Relaxed crystal structures

Ba3Y4O9 (R32), relaxed in r2SCAN0:
{"group": "R32", "cell": {"a": 6.07, "c": 25.347}, "sites": [["Ba", "3a", 0, 0, 0], ["Ba", "6c", 0, 0, 0.4168], ["Y", "6c", 0, 0, 0.1567], ["Y", "6c", 0, 0, 0.2818], ["O", "9d", 0.4364, 0, 0], ["O", "18f", 0.0141, 0.569, 0.4438]]}

Y3InO6 (R-3), relaxed in r2SCAN0:
{"group": "R-3", "cell": {"a": 9.471, "c": 11.015}, "sites": [["Y", "18f", 0.0408, 0.2666, 0.2063], ["In", "3a", 0, 0, 0], ["In", "3b", 0, 0, 0.5], ["O", "18f", 0.0269, 0.213, 0.4028], ["O", "18f", 0.0279, 0.187, 0.8758]]}

Y3InO6 (Ia-3), relaxed in r2SCAN0:
{"group": "Ia-3", "cell": {"a": 10.455}, "sites": [["In", "8b", 0.25, 0.25, 0.25], ["Y", "24d", 0.9655, 0, 0.25], ["O", "48e", 0.388, 0.1553, 0.379]]}

Y3GaO6 (Cmc21), relaxed in r2SCAN0:
{"group": "Cmc2_1", "cell": {"a": 8.807, "b": 11.05, "c": 5.377}, "sites": [["Y", "4a", 0, 0.1025, 0], ["Y", "8b", 0.1933, 0.3945, 0.0458], ["Ga", "4a", 0, 0.3067, 0.5786], ["O", "4a", 0, 0.2853, 0.2427], ["O", "4a", 0, 0.4594, 0.7211], ["O", "8b", 0.157, 0.2361, 0.7556], ["O", "8b", 0.1605, 0.0165, 0.2738]]}

Y2MoO6 (C2/c), relaxed in r2SCAN0:
{"group": "C2/c", "cell": {"a": 16.292, "b": 10.981, "c": 5.327, "beta": 108.44}, "sites": [["Y", "4e", 0, 0.1075, 0.25], ["Y", "4e", 0, 0.6356, 0.25], ["Y", "8f", 0.1684, 0.1161, 0.879], ["Mo", "8f", 0.1541, 0.359, 0.4403], ["O", "8f", 0.0727, 0.2361, 0.5833], ["O", "8f", 0.0802, 0.4675, 0.4866], ["O", "8f", 0.0918, 0.0185, 0.078], ["O", "8f", 0.1062, 0.2806, 0.1355], ["O", "8f", 0.2278, 0.2961, 0.7395], ["O", "8f", 0.2346, 0.4476, 0.3657]]}

Y4Zr3O12 (P-1), relaxed in r2SCAN0:
{"group": "P-1", "cell": {"a": 6.29, "b": 6.343, "c": 6.522, "alpha": 99.89, "beta": 98.47, "gamma": 99.64}, "sites": [["Y", "2i", 0.3026, 0.1344, 0.6095], ["Y", "2i", 0.3876, 0.6997, 0.866], ["Zr", "1a", 0, 0, 0], ["Zr", "2i", 0.1514, 0.6022, 0.33], ["O", "2i", 0.0224, 0.6789, 0.8823], ["O", "2i", 0.0784, 0.912, 0.3041], ["O", "2i", 0.1709, 0.4302, 0.5748], ["O", "2i", 0.3134, 0.0657, 0.9407], ["O", "2i", 0.4101, 0.8112, 0.5651], ["O", "2i", 0.4137, 0.5841, 0.1798]]}

CaMoO4 (I41/a), no spin, relaxed in r2SCAN0:
{"group": "I4_1/a", "origin": 2, "cell": {"a": 5.203, "c": 11.338}, "sites": [["Ca", "4b", 0, 0.25, 0.625], ["Mo", "4a", 0, 0.25, 0.125], ["O", "16f", 0.1492, 0.0089, 0.2092]]}
